Relaxed structures from a DFT study of cyclo[CH2CH2CH2CHCHCH] adsorbed on Co(0001)

They can include metastable forms and reference structures, such as a clean host or a free molecule. Learned potentials proposed many of the starting structures, and made any amorphous part.

A slab (C6Co64H9, net moment 102.9 μB), relaxed in rev-vdW-DF2 with the first 32 atoms held:
79
Lattice="9.913 0 0 -4.9565 8.5849 0 0 0 22.5" pbc="T T F"
Co 0 1.431 6
Co 2.478 1.431 6
Co 4.957 1.431 6
Co 7.435 1.431 6
Co -1.239 3.577 6
Co 1.239 3.577 6
Co 3.717 3.577 6
Co 6.196 3.577 6
Co -2.478 5.723 6
Co 0 5.723 6
Co 2.478 5.723 6
Co 4.957 5.723 6
Co -3.717 7.87 6
Co -1.239 7.87 6
Co 1.239 7.87 6
Co 3.717 7.87 6
Co 1.239 0.715 8.001
Co 3.717 0.715 8.001
Co 6.196 0.715 8.001
Co 8.674 0.715 8.001
Co 0 2.862 8.001
Co 2.478 2.862 8.001
Co 4.957 2.862 8.001
Co 7.435 2.862 8.001
Co -1.239 5.008 8.001
Co 1.239 5.008 8.001
Co 3.717 5.008 8.001
Co 6.196 5.008 8.001
Co -2.478 7.154 8.001
Co 0 7.154 8.001
Co 2.478 7.154 8.001
Co 4.957 7.154 8.001
Co 0.004 1.424 10.029
Co 2.485 1.425 10.029
Co 4.964 1.428 10.036
Co 7.438 1.428 10.037
Co -1.234 3.572 10.031
Co 1.246 3.575 10.031
Co 3.725 3.572 10.031
Co 6.202 3.58 10.039
Co -2.474 5.733 10.049
Co 0.009 5.722 10.027
Co 2.483 5.723 10.028
Co 4.966 5.733 10.049
Co 1.245 7.869 10.043
Co -3.712 7.849 10.06
Co -1.251 7.857 10.054
Co 3.74 7.858 10.054
Co -1.207 4.989 11.95
Co 3.696 4.99 11.949
Co 1.242 0.743 11.957
Co 3.732 0.719 11.966
Co 6.198 0.718 11.987
Co 8.665 0.72 11.965
Co 0.001 2.868 11.966
Co 2.486 2.868 11.967
Co 4.956 2.856 11.976
Co 7.442 2.857 11.977
Co 1.243 5.005 11.971
Co 6.2 4.996 11.994
Co 0.009 7.153 11.973
Co 2.475 7.154 11.974
Co -2.458 7.165 12.094
Co 4.939 7.167 12.089
C 6.206 6.32 13.811
H 1.227 0.994 13.935
H 6.212 5.186 13.858
C 4.929 6.948 14.103
C -2.441 6.963 14.111
H 4.124 6.235 14.331
H -1.624 6.264 14.339
H 3.391 0.229 14.825
H 8.982 0.198 14.823
C 1.229 0.427 14.905
C -2.453 8.185 15.012
C 4.922 8.166 15.009
H 1.222 1.226 15.664
H -2.357 7.823 16.057
H 4.831 7.8 16.052

A slab (C6Co64H9, net moment 103.4 μB), relaxed in rev-vdW-DF2 with the first 32 atoms held:
79
Lattice="9.913 0 0 -4.9565 8.5849 0 0 0 22.5" pbc="T T F"
Co 0 1.431 6
Co 2.478 1.431 6
Co 4.957 1.431 6
Co 7.435 1.431 6
Co -1.239 3.577 6
Co 1.239 3.577 6
Co 3.717 3.577 6
Co 6.196 3.577 6
Co -2.478 5.723 6
Co 0 5.723 6
Co 2.478 5.723 6
Co 4.957 5.723 6
Co -3.717 7.87 6
Co -1.239 7.87 6
Co 1.239 7.87 6
Co 3.717 7.87 6
Co 1.239 0.715 8.001
Co 3.717 0.715 8.001
Co 6.196 0.715 8.001
Co 8.674 0.715 8.001
Co 0 2.862 8.001
Co 2.478 2.862 8.001
Co 4.957 2.862 8.001
Co 7.435 2.862 8.001
Co -1.239 5.008 8.001
Co 1.239 5.008 8.001
Co 3.717 5.008 8.001
Co 6.196 5.008 8.001
Co -2.478 7.154 8.001
Co 0 7.154 8.001
Co 2.478 7.154 8.001
Co 4.957 7.154 8.001
Co 0.008 1.43 10.03
Co 2.487 1.424 10.032
Co 4.964 1.427 10.034
Co 7.438 1.426 10.033
Co -1.233 3.58 10.042
Co 1.248 3.577 10.032
Co 3.723 3.576 10.032
Co 6.202 3.573 10.028
Co -2.472 5.718 10.035
Co 2.483 5.727 10.047
Co 4.961 5.723 10.027
Co -3.705 7.868 10.037
Co 3.723 7.867 10.038
Co 0.001 5.722 10.07
Co -1.216 7.854 10.056
Co 1.237 7.857 10.054
Co 1.242 0.717 11.972
Co 3.719 0.723 11.964
Co 6.196 0.722 11.974
Co 8.696 0.739 11.967
Co 0.002 2.851 11.965
Co 2.492 2.853 11.969
Co 4.962 2.862 11.965
Co 7.428 2.853 11.968
Co -1.292 5.003 12.017
Co 1.27 4.968 11.993
Co 3.735 5.002 11.965
Co 6.171 4.997 11.958
Co -2.479 7.156 11.97
Co 2.516 7.195 12.009
Co 4.972 7.152 11.968
Co 0.034 7.115 12.15
C 0.585 6.136 13.79
H 1.154 5.159 13.867
C -0.857 6.141 13.893
C 1.283 7.392 13.92
H -1.292 5.107 13.973
H 2.394 7.278 14.004
H 3.808 0.495 14.079
H 6.097 0.831 14.716
H -2.565 7.238 14.685
C -1.489 7.104 14.893
C 0.733 8.41 14.914
C -0.797 8.469 14.945
H 3.824 0.439 15.837
H -1.423 6.622 15.889
H 1.108 8.114 15.914

A slab (C6Co64H9, net moment 102.8 μB), relaxed in rev-vdW-DF2 with the first 32 atoms held:
79
Lattice="9.913 0 0 -4.9565 8.5849 0 0 0 22.5" pbc="T T F"
Co 0 1.431 6
Co 2.478 1.431 6
Co 4.957 1.431 6
Co 7.435 1.431 6
Co -1.239 3.577 6
Co 1.239 3.577 6
Co 3.717 3.577 6
Co 6.196 3.577 6
Co -2.478 5.723 6
Co 0 5.723 6
Co 2.478 5.723 6
Co 4.957 5.723 6
Co -3.717 7.87 6
Co -1.239 7.87 6
Co 1.239 7.87 6
Co 3.717 7.87 6
Co 1.239 0.715 8.001
Co 3.717 0.715 8.001
Co 6.196 0.715 8.001
Co 8.674 0.715 8.001
Co 0 2.862 8.001
Co 2.478 2.862 8.001
Co 4.957 2.862 8.001
Co 7.435 2.862 8.001
Co -1.239 5.008 8.001
Co 1.239 5.008 8.001
Co 3.717 5.008 8.001
Co 6.196 5.008 8.001
Co -2.478 7.154 8.001
Co 0 7.154 8.001
Co 2.478 7.154 8.001
Co 4.957 7.154 8.001
Co 2.485 1.428 10.039
Co 4.967 1.424 10.041
Co 7.448 1.42 10.049
Co -1.229 3.574 10.029
Co 1.246 3.574 10.042
Co 3.723 3.57 10.037
Co 6.2 3.574 10.033
Co -2.47 5.72 10.033
Co 0.009 5.718 10.029
Co 2.486 5.738 10.049
Co 4.961 5.718 10.026
Co -3.711 7.867 10.031
Co -1.234 7.868 10.033
Co 1.256 7.863 10.045
Co -0.007 1.417 10.051
Co 3.708 7.875 10.053
Co 4.984 7.138 11.949
Co 1.254 0.715 11.97
Co 3.718 0.712 11.978
Co 6.188 0.713 11.994
Co 0.011 2.869 11.974
Co 2.485 2.858 11.983
Co 4.959 2.864 11.977
Co 7.435 2.896 11.952
Co -1.233 5.01 11.97
Co 1.244 5.006 11.975
Co 3.723 4.991 11.962
Co 6.204 5.006 11.97
Co -0.02 7.139 11.953
Co -2.468 7.151 11.974
Co 8.692 0.751 12.069
Co 2.494 7.13 12.079
C 7.415 0.123 13.791
H 6.386 0.592 13.862
C 8.516 1.026 14.073
C 2.513 7.288 14.094
H 4.57 6.522 14.163
H 8.189 2.053 14.291
H 0.636 0.248 14.372
H 1.562 6.87 14.45
C 3.741 6.802 14.854
C -0.256 0.534 14.964
H 3.496 5.876 15.398
H 0.07 1.362 15.615
C 4.273 7.898 15.787
H 5.127 7.519 16.37
H 3.484 8.186 16.505

A slab (C6Co64H9, net moment 102.9 μB), relaxed in rev-vdW-DF2 with the first 32 atoms held:
79
Lattice="9.913 0 0 -4.9565 8.5849 0 0 0 22.5" pbc="T T F"
Co 0 1.431 6
Co 2.478 1.431 6
Co 4.957 1.431 6
Co 7.435 1.431 6
Co -1.239 3.577 6
Co 1.239 3.577 6
Co 3.717 3.577 6
Co 6.196 3.577 6
Co -2.478 5.723 6
Co 0 5.723 6
Co 2.478 5.723 6
Co 4.957 5.723 6
Co -3.717 7.87 6
Co -1.239 7.87 6
Co 1.239 7.87 6
Co 3.717 7.87 6
Co 1.239 0.715 8.001
Co 3.717 0.715 8.001
Co 6.196 0.715 8.001
Co 8.674 0.715 8.001
Co 0 2.862 8.001
Co 2.478 2.862 8.001
Co 4.957 2.862 8.001
Co 7.435 2.862 8.001
Co -1.239 5.008 8.001
Co 1.239 5.008 8.001
Co 3.717 5.008 8.001
Co 6.196 5.008 8.001
Co -2.478 7.154 8.001
Co 0 7.154 8.001
Co 2.478 7.154 8.001
Co 4.957 7.154 8.001
Co -0.008 1.419 10.049
Co 2.484 1.428 10.026
Co 4.962 1.431 10.03
Co -1.232 3.577 10.034
Co 1.245 3.577 10.034
Co 3.725 3.574 10.029
Co 6.202 3.574 10.039
Co -2.468 5.719 10.034
Co 0.007 5.72 10.036
Co 2.484 5.729 10.039
Co -3.725 7.858 10.049
Co -1.231 7.865 10.034
Co 1.252 7.863 10.038
Co 7.46 1.42 10.052
Co 4.966 5.74 10.051
Co 3.737 7.874 10.055
Co 1.265 0.726 11.955
Co 3.728 0.714 11.966
Co 6.171 0.735 11.951
Co -0.001 2.872 11.964
Co 2.485 2.868 11.966
Co 4.96 2.861 11.98
Co 7.435 2.865 11.973
Co -1.231 5.008 11.979
Co 1.237 5.002 11.977
Co 3.725 4.977 11.951
Co 6.203 5.003 11.972
Co -2.466 7.142 11.965
Co 2.465 7.146 11.998
Co -0.004 7.151 11.977
Co 8.671 0.728 12.093
Co 4.972 7.142 12.095
C 3.627 7.841 13.823
H 1.51 0.874 13.933
H 2.645 7.278 13.872
C 8.507 0.675 14.114
C 4.814 7.055 14.114
H 7.495 1.034 14.344
H 4.606 6.002 14.349
H -0.24 2.368 14.803
H -3.058 7.198 14.83
C 1.015 0.597 14.903
C -0.34 1.287 15.005
C -4.04 7.666 15.015
H 1.708 0.996 15.662
H 9.214 1.204 16.052
H 5.602 7.408 16.06

A slab (C6Co64H9, net moment 103.5 μB), relaxed in rev-vdW-DF2 with the first 32 atoms held:
79
Lattice="9.913 0 0 -4.9565 8.5849 0 0 0 22.5" pbc="T T F"
Co 0 1.431 6
Co 2.478 1.431 6
Co 4.957 1.431 6
Co 7.435 1.431 6
Co -1.239 3.577 6
Co 1.239 3.577 6
Co 3.717 3.577 6
Co 6.196 3.577 6
Co -2.478 5.723 6
Co 0 5.723 6
Co 2.478 5.723 6
Co 4.957 5.723 6
Co -3.717 7.87 6
Co -1.239 7.87 6
Co 1.239 7.87 6
Co 3.717 7.87 6
Co 1.239 0.715 8.001
Co 3.717 0.715 8.001
Co 6.196 0.715 8.001
Co 8.674 0.715 8.001
Co 0 2.862 8.001
Co 2.478 2.862 8.001
Co 4.957 2.862 8.001
Co 7.435 2.862 8.001
Co -1.239 5.008 8.001
Co 1.239 5.008 8.001
Co 3.717 5.008 8.001
Co 6.196 5.008 8.001
Co -2.478 7.154 8.001
Co 0 7.154 8.001
Co 2.478 7.154 8.001
Co 4.957 7.154 8.001
Co 0.01 1.426 10.032
Co 2.494 1.427 10.047
Co 7.441 1.425 10.034
Co -1.236 3.571 10.031
Co 1.248 3.57 10.034
Co -2.474 5.713 10.035
Co 0.007 5.715 10.031
Co 2.49 5.716 10.043
Co 4.962 5.721 10.035
Co -3.707 7.866 10.026
Co -1.232 7.868 10.037
Co 1.246 7.864 10.034
Co 3.724 7.865 10.028
Co 4.961 1.437 10.054
Co 3.728 3.578 10.069
Co 6.182 3.562 10.057
Co 1.238 0.703 11.963
Co 3.744 0.661 12.01
Co 6.21 0.71 11.974
Co 8.682 0.709 11.966
Co -0.006 2.854 11.97
Co 2.437 2.857 11.993
Co 7.45 2.854 11.964
Co -1.231 5.002 11.971
Co 1.237 5.012 11.967
Co 6.208 5.006 11.971
Co 3.75 5.054 12.016
Co -2.479 7.141 11.966
Co 0.017 7.122 11.966
Co 2.484 7.163 11.969
Co 4.97 7.18 11.959
Co 4.915 2.848 12.151
C 3.788 2.861 13.789
C 4.525 1.626 13.92
H 2.657 2.856 13.865
C 4.513 4.104 13.895
H 3.867 0.724 14.004
H 3.838 5.001 13.972
H 7.203 2.883 14.082
H 6.344 0.733 14.722
H 6.319 5.032 14.689
C 5.679 1.591 14.916
C 6.498 2.885 14.947
C 5.663 4.168 14.896
H 7.144 2.896 15.84
H 5.232 1.418 15.916
H 5.213 4.352 15.892
